Relaxed structures: Cc Cu2GeS3(010) on Fd-3m Si(110)

1 cell of Cu2GeS3(010) on 2 of Si(110), with [001] along [1-1-2]; the film is strained by +4.1% and +3.2% in the plane and −2.6% along its normal. The learned potential PET-MAD placed the film on the substrate, for up to three pairs of terminations. DFT then relaxed up to 6 Å on each side of the interface, with the rest of the substrate held and the rest of the film rigid, and the same atoms of each slab alone.

The interface (16 Cu, 8 Ge, 4 H, 24 S and 48 Si atoms), relaxed in r2SCAN+rVV10:
100
Lattice="3.8403 5.431 0 -3.8403 5.431 0 0 0 57.6" pbc="T T F"
H 0.008 2.223 6.685
H -1.909 4.58 6.685
H 1.932 4.58 6.685
H 0.008 7.654 6.685
Si 0.008 1.355 7.902
Si -1.913 5.451 7.901
Si 1.927 5.451 7.901
Si 0.008 6.786 7.902
Si 0.006 2.723 9.801
Si -1.913 4.077 9.8
Si 1.927 4.077 9.8
Si 0.006 8.154 9.801
Si 0.004 1.359 11.714
Si -1.918 5.435 11.715
Si 1.922 5.435 11.715
Si 0.004 6.79 11.714
Si 0 2.716 13.628
Si -1.92 4.073 13.628
Si 1.92 4.073 13.628
Si 0 8.146 13.628
Si 0 1.358 15.549
Si -1.92 5.431 15.549
Si 1.92 5.431 15.549
Si 0 6.789 15.549
Si 0 2.716 17.469
Si -1.92 4.073 17.469
Si 1.92 4.073 17.469
Si 0 8.146 17.469
Si 0 1.358 19.389
Si -1.92 5.431 19.389
Si 1.92 5.431 19.389
Si 0 6.789 19.389
Si 0 2.716 21.309
Si -1.92 4.073 21.309
Si 1.92 4.073 21.309
Si 0 8.146 21.309
Si 0 1.358 23.229
Si -1.92 5.431 23.229
Si 1.92 5.431 23.229
Si 0 6.789 23.229
Si -1.922 4.073 25.138
Si 1.918 4.061 25.136
Si -0.008 2.71 25.16
Si 0.005 8.14 25.162
Si 1.917 5.437 27.039
Si 0.019 1.341 27.086
Si -1.924 5.386 27.071
Si -0.026 6.772 27.091
Si 1.915 4.041 28.935
Si -0.093 2.775 28.962
Si 0.083 8.209 28.969
Si -1.924 4.222 29.094
Ge 1.922 5.606 30.78
Cu -1.934 5.675 30.823
S -0.03 1.61 30.866
S 0.02 7.035 30.876
S 1.915 4.409 32.646
Cu 0.011 3.11 32.654
S -1.909 4.405 32.706
Cu 0.008 8.547 32.652
S 0.008 1.681 34.462
Ge -2.048 5.758 34.46
Cu 1.95 5.782 34.492
S -0.017 7.069 34.463
Cu 0.033 3.053 36.303
S -1.942 4.346 36.31
S 1.938 4.383 36.314
Ge -0.121 8.461 36.341
S -0.004 1.672 38.138
Cu -1.914 5.812 38.114
Cu 1.925 5.809 38.118
S -0.003 7.101 38.095
Ge -0.125 3.033 39.892
S 1.899 4.343 39.922
S -1.907 4.384 39.917
Cu 0.029 8.483 39.928
Cu -1.887 5.768 41.745
S -0.021 1.63 41.752
Ge 1.799 5.746 41.783
S 0.018 7.098 41.755
S 1.918 4.385 43.537
Cu 0.006 3.097 43.556
S -1.925 4.387 43.579
Cu 0.005 8.525 43.559
Ge -2.045 5.748 45.333
S 0.013 1.669 45.359
Cu 1.949 5.768 45.37
S -0.021 7.059 45.364
Cu 0.036 3.046 47.224
S -1.95 4.344 47.191
S 1.936 4.381 47.184
Ge -0.122 8.451 47.227
Cu -1.924 5.788 49.023
Cu 1.913 5.753 49.045
S 0.001 7.086 48.973
S -0.021 1.631 49.07
Ge 0 3.44 50.314
Cu -0.019 8.932 50.284
S -1.862 4.411 50.895
S 1.846 4.398 50.946

The strained slab of Cc Cu2GeS3(010) alone (16 Cu, 8 Ge and 24 S atoms), relaxed in r2SCAN+rVV10:
48
Lattice="3.8403 5.431 0 -3.8403 5.431 0 0 0 33.6" pbc="T T F"
S -0.062 1.679 6.701
S 0.045 7.123 6.756
Cu -1.937 6.202 7.331
Ge 1.922 6.158 7.357
Cu -0.025 3.037 8.573
S 1.894 4.324 8.569
Cu 0.006 8.516 8.593
S -1.919 4.369 8.668
S 0.01 1.658 10.45
Ge -2.051 5.731 10.419
Cu 1.965 5.731 10.394
S -0.035 7.048 10.448
Cu 0.03 3.044 12.266
S -1.944 4.337 12.273
S 1.935 4.374 12.277
Ge -0.124 8.453 12.304
S -0.007 1.663 14.101
Cu -1.917 5.803 14.078
Cu 1.922 5.8 14.081
S -0.005 7.092 14.058
Ge -0.128 3.024 15.855
S 1.896 4.335 15.886
S -1.91 4.375 15.88
Cu 0.026 8.475 15.891
S -0.024 1.621 17.715
Ge 1.796 5.737 17.746
Cu -1.89 5.759 17.708
S 0.015 7.09 17.718
Cu 0.003 3.088 19.519
S -1.927 4.378 19.542
S 1.915 4.376 19.5
Cu 0.002 8.516 19.522
S 0.01 1.66 21.322
Ge -2.048 5.739 21.296
Cu 1.946 5.759 21.333
S -0.024 7.05 21.327
S 1.933 4.372 23.147
Cu 0.034 3.037 23.187
S -1.953 4.335 23.154
Ge -0.125 8.442 23.19
S -0.001 7.077 24.936
S -0.024 1.622 25.033
Cu 1.911 5.744 25.008
Cu -1.927 5.779 24.986
Cu -0.022 8.923 26.247
Ge -0.003 3.431 26.277
S -1.865 4.402 26.858
S 1.844 4.389 26.909
